Relaxed structures from a DFT study of these cases:
- HfCl4 adsorbed on a full inhibitor layer of trimethoxy(propyl)silane (bound by Si(nPr)(OMe)3 + H* → SiC5H13O2* + CH4O; 2.5 per nm²) on amorphous HfO2 with 6.7 OH per nm²
- the reaction HfCl4 → HfCl3* + Cl* at a full inhibitor layer of trimethoxy(propyl)silane (bound by Si(nPr)(OMe)3 + H* → SiC5H13O2* + CH4O; 2.5 per nm²) on amorphous HfO2 with 6.7 OH per nm²
- the reaction O-H* + HfCl4 → O-HfCl3* + HCl at a full inhibitor layer of trimethoxy(propyl)silane (bound by Si(nPr)(OMe)3 + H* → SiC5H13O2* + CH4O; 2.5 per nm²) on amorphous HfO2 with 6.7 OH per nm²
- HfCl4 adsorbed on a full inhibitor layer of trimethoxy(propyl)silane (bound by Si(nPr)(OMe)3 + H* → SiC5H13O2* + CH4O; 2.5 per nm²), less one molecule per cell, on amorphous HfO2 with 6.7 OH per nm²
- the reaction HfCl4 → HfCl3* + Cl* at a full inhibitor layer of trimethoxy(propyl)silane (bound by Si(nPr)(OMe)3 + H* → SiC5H13O2* + CH4O; 2.5 per nm²), less one molecule per cell, on amorphous HfO2 with 6.7 OH per nm²
- the reaction O-H* + HfCl4 → O-HfCl3* + HCl at a full inhibitor layer of trimethoxy(propyl)silane (bound by Si(nPr)(OMe)3 + H* → SiC5H13O2* + CH4O; 2.5 per nm²), less one molecule per cell, on amorphous HfO2 with 6.7 OH per nm²

They can include metastable forms and reference structures, such as a clean host or a free molecule. Learned potentials proposed many of the starting structures, and made any amorphous part.

A slab (C10H38Hf28O67Si2), relaxed in r2SCAN+rVV10 with the first 49 atoms held:
145
Lattice="11.0452 0 0 -0.3012 10.8186 0 0 0 30" pbc="T T F"
H 3.936 6.808 6
O 4.147 7.473 6.655
H 0.503 1.544 7.021
H 2.618 3.776 7.005
O 1.034 0.885 7.479
O 1.971 3.436 7.627
H 6.892 8.544 7.691
O 1.544 9.102 7.87
O 9.528 8.735 8.066
Hf 3.057 7.979 8.209
H 4.377 10.627 8.22
O 2.018 6.307 8.3
O 4.565 9.685 8.312
O 6.901 8.257 8.61
Hf -0.088 9.996 8.559
O 10.165 4.413 8.75
Hf 2.333 1.742 8.914
O 4.261 1.958 8.916
Hf 1.026 4.792 8.981
H 6.879 6.044 8.958
O 9.872 0.572 9.287
O 6.962 5.309 9.578
O 7.571 2.533 9.751
Hf 8.725 8.243 9.782
O 1.72 0.124 9.932
Hf 5.617 9.168 10.042
O 1.548 3.061 10.13
Hf 8.717 4.309 10.109
O 3.958 7.954 10.117
Hf 5.618 2.347 10.356
O 9.403 6.454 10.389
O 10.53 9.066 10.431
O 5.564 0.263 10.567
Hf 8.797 1.012 10.78
O 7.66 9.826 10.836
O 0.983 5.385 10.872
O 5.046 4.194 10.951
O 6.887 7.56 10.973
O 9.74 2.813 11.216
Hf 6.206 5.764 11.69
O 1.466 8.172 11.661
Hf 0.733 10.249 11.7
Hf -0.152 6.857 11.828
Hf 0.517 3.438 11.92
O 7.726 4.499 11.956
O 4.279 2.079 12.061
O 6.846 1.814 12.203
Hf 3.387 7.977 12.179
O 5.192 9.052 12.168
O 9.962 0.164 12.263
O 0.984 1.477 12.343
O 4.173 6.116 12.329
Hf 5.165 0.309 12.649
O 10.294 5.028 12.589
O 2.811 10.177 12.559
Hf 4.003 4.006 12.729
Hf 7.386 8.687 12.75
O 9.413 8.1 12.769
O 2.084 3.831 13.179
O 6.786 6.862 13.48
O 6.682 10.45 13.496
Hf 7.463 3.127 13.635
O 5.735 4.216 13.6
O 0.461 9.912 13.724
O 0.387 6.859 13.896
Hf 10.794 1.071 13.995
O 8.858 1.73 14.244
O 3.021 8.111 14.237
O -0.073 3.155 14.256
O 4.41 0.287 14.538
Hf 10.203 5.143 14.572
Hf 10.161 8.599 14.726
Hf 2.275 10.101 14.715
O 8.271 4.68 14.816
H 5.721 4.971 14.809
O 7.973 8.778 14.828
O 3.176 5.16 15.002
Hf 7.922 0.134 15.135
O 1.571 1.221 15.099
O 6.575 1.866 15.149
Hf 1.866 3.332 15.202
Hf 7.389 6.739 15.444
Hf 1.915 6.804 15.354
O 9.644 10.53 15.399
O 3.868 2.83 15.47
O 9.454 6.856 15.585
O 5.786 5.432 15.723
O 0.725 5.062 15.835
O 0.967 8.586 15.848
Hf 4.987 1.311 16.215
O 6.267 7.956 16.64
O 3.092 10.457 16.654
O 6.273 10.634 16.679
Hf 4.204 4.708 16.764
H 6.161 9.647 16.808
H 5.561 7.516 17.129
O 2.955 6.496 17.152
O 2.35 3.675 17.323
H 0.049 10.451 17.368
O 5.28 3.011 17.508
H 9.853 5.86 17.526
H 9.151 4.219 17.629
H 1.688 4.299 17.645
O 7.801 5.798 17.699
H 3.177 7.198 17.781
C 9.095 5.245 18.002
H 5.896 3.136 18.245
Si 2.909 10.391 18.24
O 5.181 5.674 18.338
C 0.058 10.42 18.458
O 4.475 0.615 18.574
H 8.944 10.632 18.586
H 1.653 1.32 18.703
H 10.13 1.339 18.688
H 0.043 9.356 18.723
O 3.252 8.866 18.763
Si 6.655 5.622 18.926
C 1.651 0.254 18.969
C 10.148 0.285 18.983
H 7.549 8.543 18.982
H 9.272 5.24 19.081
H 5.85 8.492 19.337
O 6.918 4.095 19.536
C 4.694 1.297 19.802
H 4.124 2.23 19.826
C 6.837 8.343 19.787
H 5.756 1.528 19.882
H 1.694 0.219 20.067
H 10.092 0.246 20.075
H 3.393 7.371 20.143
C 3.088 8.418 20.104
C 6.984 6.888 20.249
H 2.044 8.499 20.422
H 4.411 0.667 20.65
H 6.942 10.372 20.554
C 7.557 3.745 20.746
H 8.616 4.021 20.742
H 7.987 6.738 20.67
H 3.721 8.986 20.793
H 7.495 2.662 20.869
C 7.038 9.345 20.916
H 6.286 6.691 21.075
H 8.03 9.242 21.363
H 7.075 4.222 21.605
H 6.302 9.195 21.712

A slab (C10Cl4H38Hf29O67Si2), relaxed in r2SCAN+rVV10 with the first 49 atoms held:
150
Lattice="11.0452 0 0 -0.3012 10.8186 0 0 0 30" pbc="T T F"
H 3.936 6.808 6
O 4.147 7.473 6.655
H 0.503 1.544 7.021
H 2.618 3.776 7.005
O 1.034 0.885 7.479
O 1.971 3.436 7.627
H 6.892 8.544 7.691
O 1.544 9.102 7.87
O 9.528 8.735 8.066
Hf 3.057 7.979 8.209
H 4.377 10.627 8.22
O 2.018 6.307 8.3
O 4.565 9.685 8.312
O 6.901 8.257 8.61
Hf -0.088 9.996 8.559
O 10.165 4.413 8.75
Hf 2.333 1.742 8.914
O 4.261 1.958 8.916
Hf 1.026 4.792 8.981
H 6.879 6.044 8.958
O 9.872 0.572 9.287
O 6.962 5.309 9.578
O 7.571 2.533 9.751
Hf 8.725 8.243 9.782
O 1.72 0.124 9.932
Hf 5.617 9.168 10.042
O 1.548 3.061 10.13
Hf 8.717 4.309 10.109
O 3.958 7.954 10.117
Hf 5.618 2.347 10.356
O 9.403 6.454 10.389
O 10.53 9.066 10.431
O 5.564 0.263 10.567
Hf 8.797 1.012 10.78
O 7.66 9.826 10.836
O 0.983 5.385 10.872
O 5.046 4.194 10.951
O 6.887 7.56 10.973
O 9.74 2.813 11.216
Hf 6.206 5.764 11.69
O 1.466 8.172 11.661
Hf 0.733 10.249 11.7
Hf -0.152 6.857 11.828
Hf 0.517 3.438 11.92
O 7.726 4.499 11.956
O 4.279 2.079 12.061
O 6.846 1.814 12.203
Hf 3.387 7.977 12.179
O 5.192 9.052 12.168
O 9.934 0.174 12.284
O 0.958 1.465 12.299
O 4.172 6.106 12.345
Hf 5.17 0.306 12.63
O 10.281 5.037 12.575
O 2.819 10.169 12.557
Hf 3.99 4.01 12.685
O 9.391 8.098 12.748
Hf 7.37 8.681 12.766
O 2.113 3.796 13.253
O 6.754 6.836 13.491
O 6.66 10.457 13.522
Hf 7.429 3.117 13.671
O 5.644 4.108 13.689
O 0.44 9.891 13.705
O 0.389 6.853 13.875
Hf 10.785 1.079 13.993
O -0.065 3.159 14.154
O 3.029 8.083 14.209
O 8.825 1.732 14.264
O 4.378 0.342 14.527
Hf 10.211 5.119 14.562
Hf 10.141 8.579 14.703
Hf 2.235 10.091 14.697
O 8.264 4.661 14.804
O 7.961 8.765 14.819
O 1.69 1.196 14.911
H 5.697 4.782 15.05
Hf 7.927 0.122 15.158
O 3.172 5.033 15.249
O 6.536 1.903 15.273
Hf 1.829 3.294 15.297
Hf 1.93 6.808 15.349
O 9.643 10.512 15.372
Hf 7.374 6.686 15.455
O 9.429 6.831 15.526
O 0.757 5.098 15.814
O 0.952 8.556 15.816
O 5.845 5.237 15.937
Hf 4.928 1.172 16.211
O 3.734 2.807 16.259
O 6.199 7.948 16.54
O 3.043 10.408 16.635
O 6.227 10.53 16.619
H 6.134 9.513 16.697
Cl 0.204 2.542 17.126
Hf 4.148 4.903 17.073
O 3.126 6.791 17.052
H 5.65 7.511 17.21
H 0.099 10.458 17.427
H 8.032 3.499 17.475
H 9.867 5.238 17.603
O 7.964 6.09 17.721
H 3.324 7.52 17.673
H 1.426 4.614 18.022
H 9.825 6.974 18.002
C 9.342 6.011 18.164
Si 3.012 10.355 18.244
O 2.35 4.48 18.276
O 4.595 0.636 18.427
O 5.359 6.003 18.358
C 7.969 3.249 18.538
H 0.279 9.104 18.519
C 0.186 10.196 18.482
H 7.623 2.22 18.643
O 3.544 8.889 18.747
H 9.075 10.276 18.717
O 4.486 3.524 18.817
H 6.517 0.09 18.948
H 1.629 1.127 18.941
Si 6.832 5.726 18.92
H 8.959 3.325 18.99
C 1.744 0.043 19.063
H 5.413 3.588 19.146
H 10.225 0.92 19.237
O 7.037 4.104 19.222
H 9.385 5.753 19.224
C 9.975 10.648 19.216
C 5.626 0.501 19.425
H 8.028 8.444 19.464
H 6.288 8.507 19.565
H 5.823 1.48 19.856
Hf 2.892 3.703 20.117
H 2.356 7.84 20.094
C 7.186 8.231 20.13
C 3.322 8.349 20.058
H 1.512 10.688 20.141
H 4.11 7.626 20.245
H 9.961 10.29 20.25
H 4.996 10.655 20.22
C 7.153 6.728 20.439
Cl 0.551 3.723 20.589
H 3.344 9.128 20.823
H 8.072 6.424 20.948
H 6.339 6.505 21.139
H 7.373 10.151 21.143
Cl 3.409 1.776 21.392
C 7.295 9.088 21.383
Cl 3.687 5.352 21.548
H 8.18 8.818 21.963
H 6.425 8.948 22.03

A slab (C10Cl4H38Hf29O67Si2), relaxed in r2SCAN+rVV10 with the first 49 atoms held:
150
Lattice="11.0452 0 0 -0.3012 10.8186 0 0 0 30" pbc="T T F"
H 3.936 6.808 6
O 4.147 7.473 6.655
H 0.503 1.544 7.021
H 2.618 3.776 7.005
O 1.034 0.885 7.479
O 1.971 3.436 7.627
H 6.892 8.544 7.691
O 1.544 9.102 7.87
O 9.528 8.735 8.066
Hf 3.057 7.979 8.209
H 4.377 10.627 8.22
O 2.018 6.307 8.3
O 4.565 9.685 8.312
O 6.901 8.257 8.61
Hf -0.088 9.996 8.559
O 10.165 4.413 8.75
Hf 2.333 1.742 8.914
O 4.261 1.958 8.916
Hf 1.026 4.792 8.981
H 6.879 6.044 8.958
O 9.872 0.572 9.287
O 6.962 5.309 9.578
O 7.571 2.533 9.751
Hf 8.725 8.243 9.782
O 1.72 0.124 9.932
Hf 5.617 9.168 10.042
O 1.548 3.061 10.13
Hf 8.717 4.309 10.109
O 3.958 7.954 10.117
Hf 5.618 2.347 10.356
O 9.403 6.454 10.389
O 10.53 9.066 10.431
O 5.564 0.263 10.567
Hf 8.797 1.012 10.78
O 7.66 9.826 10.836
O 0.983 5.385 10.872
O 5.046 4.194 10.951
O 6.887 7.56 10.973
O 9.74 2.813 11.216
Hf 6.206 5.764 11.69
O 1.466 8.172 11.661
Hf 0.733 10.249 11.7
Hf -0.152 6.857 11.828
Hf 0.517 3.438 11.92
O 7.726 4.499 11.956
O 4.279 2.079 12.061
O 6.846 1.814 12.203
Hf 3.387 7.977 12.179
O 5.192 9.052 12.168
O 9.94 0.174 12.281
O 0.96 1.468 12.3
O 4.173 6.105 12.343
Hf 5.173 0.305 12.626
O 10.285 5.038 12.579
O 2.818 10.165 12.555
Hf 3.988 4.009 12.68
O 9.39 8.094 12.752
Hf 7.37 8.677 12.769
O 2.112 3.801 13.254
O 6.753 6.834 13.494
O 6.662 10.456 13.519
Hf 7.431 3.119 13.671
O 5.642 4.11 13.684
O 0.439 9.891 13.705
O 0.387 6.855 13.882
Hf 10.789 1.08 13.995
O -0.064 3.162 14.163
O 3.027 8.08 14.21
O 8.829 1.731 14.256
O 4.373 0.347 14.515
Hf 10.211 5.123 14.568
Hf 10.139 8.58 14.708
Hf 2.233 10.093 14.698
O 8.262 4.669 14.797
O 7.961 8.764 14.82
O 1.698 1.197 14.904
H 5.667 4.799 15.029
Hf 7.931 0.121 15.155
O 6.543 1.909 15.262
Hf 1.826 3.302 15.299
O 3.157 5.047 15.258
Hf 1.928 6.817 15.36
O 9.645 10.513 15.373
Hf 7.375 6.673 15.463
O 9.43 6.834 15.542
O 0.749 5.1 15.829
O 0.951 8.566 15.821
O 5.815 5.254 15.917
Hf 4.93 1.189 16.186
O 3.741 2.826 16.248
O 6.243 7.935 16.585
O 3.064 10.399 16.634
O 6.221 10.534 16.604
H 6.137 9.525 16.702
Cl 0.236 2.502 17.13
Hf 4.144 4.909 17.075
O 3.14 6.81 17.059
H 5.671 7.501 17.236
H 0.149 10.408 17.501
H 9.502 4.566 17.554
O 7.938 5.943 17.708
H 9.983 6.279 17.726
H 3.339 7.519 17.701
H 1.395 4.657 17.971
C 9.28 5.515 18.048
Si 3.079 10.378 18.241
O 2.307 4.509 18.257
O 4.615 0.721 18.378
O 5.369 5.984 18.376
C 0.254 10.197 18.566
H 0.331 9.107 18.658
O 4.427 3.545 18.829
O 3.679 8.94 18.754
H 1.709 1.136 18.942
H 6.459 1.444 18.928
H 9.149 10.324 18.85
Si 6.831 5.721 18.958
C 1.829 0.055 19.093
H 9.379 5.371 19.126
H 5.341 3.593 19.197
H 5.935 10.526 19.189
C 5.754 0.679 19.258
H 10.336 0.979 19.265
C 10.068 10.707 19.304
O 6.911 4.122 19.409
H 8.199 8.441 19.353
H 6.46 8.555 19.415
H 8.64 3.004 19.672
C 7.339 8.288 20.012
Hf 2.832 3.761 20.105
C 3.67 8.578 20.145
H 1.627 10.729 20.173
H 5.433 0.896 20.275
C 7.858 3.482 20.267
H 4.392 7.776 20.273
C 7.261 6.806 20.394
H 2.682 8.219 20.437
H 10.077 10.406 20.355
Cl 0.494 3.716 20.601
H 3.947 9.428 20.776
H 7.332 2.73 20.857
H 8.196 6.504 20.878
H 7.547 10.248 20.946
H 8.323 4.194 20.952
H 6.474 6.648 21.144
C 7.442 9.198 21.229
Cl 3.428 1.889 21.45
Cl 3.602 5.476 21.471
H 8.31 8.935 21.838
H 6.555 9.102 21.861

A slab (C10Cl4H38Hf29O67Si2), relaxed in r2SCAN+rVV10 with the first 49 atoms held:
150
Lattice="11.0452 0 0 -0.3012 10.8186 0 0 0 30" pbc="T T F"
H 3.936 6.808 6
O 4.147 7.473 6.655
H 0.503 1.544 7.021
H 2.618 3.776 7.005
O 1.034 0.885 7.479
O 1.971 3.436 7.627
H 6.892 8.544 7.691
O 1.544 9.102 7.87
O 9.528 8.735 8.066
Hf 3.057 7.979 8.209
H 4.377 10.627 8.22
O 2.018 6.307 8.3
O 4.565 9.685 8.312
O 6.901 8.257 8.61
Hf -0.088 9.996 8.559
O 10.165 4.413 8.75
Hf 2.333 1.742 8.914
O 4.261 1.958 8.916
Hf 1.026 4.792 8.981
H 6.879 6.044 8.958
O 9.872 0.572 9.287
O 6.962 5.309 9.578
O 7.571 2.533 9.751
Hf 8.725 8.243 9.782
O 1.72 0.124 9.932
Hf 5.617 9.168 10.042
O 1.548 3.061 10.13
Hf 8.717 4.309 10.109
O 3.958 7.954 10.117
Hf 5.618 2.347 10.356
O 9.403 6.454 10.389
O 10.53 9.066 10.431
O 5.564 0.263 10.567
Hf 8.797 1.012 10.78
O 7.66 9.826 10.836
O 0.983 5.385 10.872
O 5.046 4.194 10.951
O 6.887 7.56 10.973
O 9.74 2.813 11.216
Hf 6.206 5.764 11.69
O 1.466 8.172 11.661
Hf 0.733 10.249 11.7
Hf -0.152 6.857 11.828
Hf 0.517 3.438 11.92
O 7.726 4.499 11.956
O 4.279 2.079 12.061
O 6.846 1.814 12.203
Hf 3.387 7.977 12.179
O 5.192 9.052 12.168
O 9.973 0.187 12.256
O 1.005 1.501 12.357
O 4.183 6.13 12.358
Hf 5.156 0.302 12.646
O 10.279 5.043 12.583
O 2.789 10.192 12.556
Hf 4.033 3.943 12.809
O 9.4 8.119 12.789
Hf 7.377 8.685 12.755
O 2.068 4.06 13.161
O 6.788 6.857 13.474
O 6.705 10.458 13.492
Hf 7.461 3.157 13.59
O 5.788 4.316 13.606
O 0.446 9.922 13.728
O 0.406 6.875 13.896
Hf 10.771 1.078 13.988
O -0.063 3.166 14.2
O 8.841 1.76 14.299
O 3.006 8.12 14.252
O 4.455 0.083 14.547
Hf 10.244 5.161 14.562
Hf 10.146 8.617 14.728
O 3.839 2.77 14.828
O 8.278 4.737 14.798
Hf 2.244 10.104 14.763
O 7.903 8.736 14.888
O 6.495 1.896 14.999
H 5.657 4.967 14.955
O 1.526 1.231 15.092
Hf 1.877 3.334 15.109
Hf 7.867 0.172 15.153
O 3.241 5.238 15.239
Hf 7.461 6.663 15.387
Hf 1.911 6.829 15.379
O 9.579 10.522 15.352
O 9.5 6.856 15.558
O 0.754 5.061 15.818
O 5.774 5.434 15.85
O 0.962 8.633 15.86
Hf 4.839 1.471 15.994
O 6.493 0.119 16.735
H 5.33 7.628 16.749
O 3.024 10.764 16.721
O 6.273 7.746 16.924
Hf 4.155 4.978 17.026
O 2.499 3.52 17.113
H 8.157 4.004 17.23
O 3.025 6.783 17.202
H 10.414 2.19 17.336
H 6.04 10.167 17.296
H -0.23 10.638 17.292
O 5.082 3.084 17.363
O 7.911 6.027 17.543
H 1.819 3.796 17.737
H 9.639 4.917 17.653
H 9.057 1.162 17.826
C 8.571 4.794 17.858
H 2.972 7.506 17.864
H 8.031 8.939 18.001
C 10.063 1.494 18.108
H 5.51 2.953 18.238
C 11.027 0.321 18.257
Si 2.561 10.594 18.278
H 1.603 1.751 18.373
O 5.391 6.018 18.539
Si 6.824 6.917 18.47
H 0.471 8.213 18.597
O 2.392 8.99 18.631
C 1.363 0.756 18.767
H 8.415 4.531 18.9
H 10.292 10.407 18.943
O 4.184 0.374 19.042
H 9.959 2.052 19.043
C 7.684 8.53 18.959
C 1.274 8.415 19.312
H 7.268 10.605 19.424
H 8.599 8.286 19.51
H 5.85 9.588 19.519
C 6.922 9.617 19.745
Cl 3.106 4.475 19.776
H 1.609 7.487 19.774
H 1.349 0.883 19.857
Cl 6.306 3.169 20.132
O 7.114 6.152 20.109
H 0.904 9.078 20.098
H 9.171 6.344 20.258
C 4.199 0.495 20.468
Hf 5.23 5.373 20.588
H 5.229 0.635 20.784
H 3.624 1.369 20.782
C 8.313 6.127 20.896
H 3.5 10.41 20.94
Cl 4.219 7.51 21.034
H 8.417 5.129 21.323
C 7.124 9.501 21.251
H 8.188 9.566 21.497
H 6.735 8.559 21.637
H 8.251 6.864 21.695
H 6.613 10.303 21.784
Cl 5.673 5.047 22.888
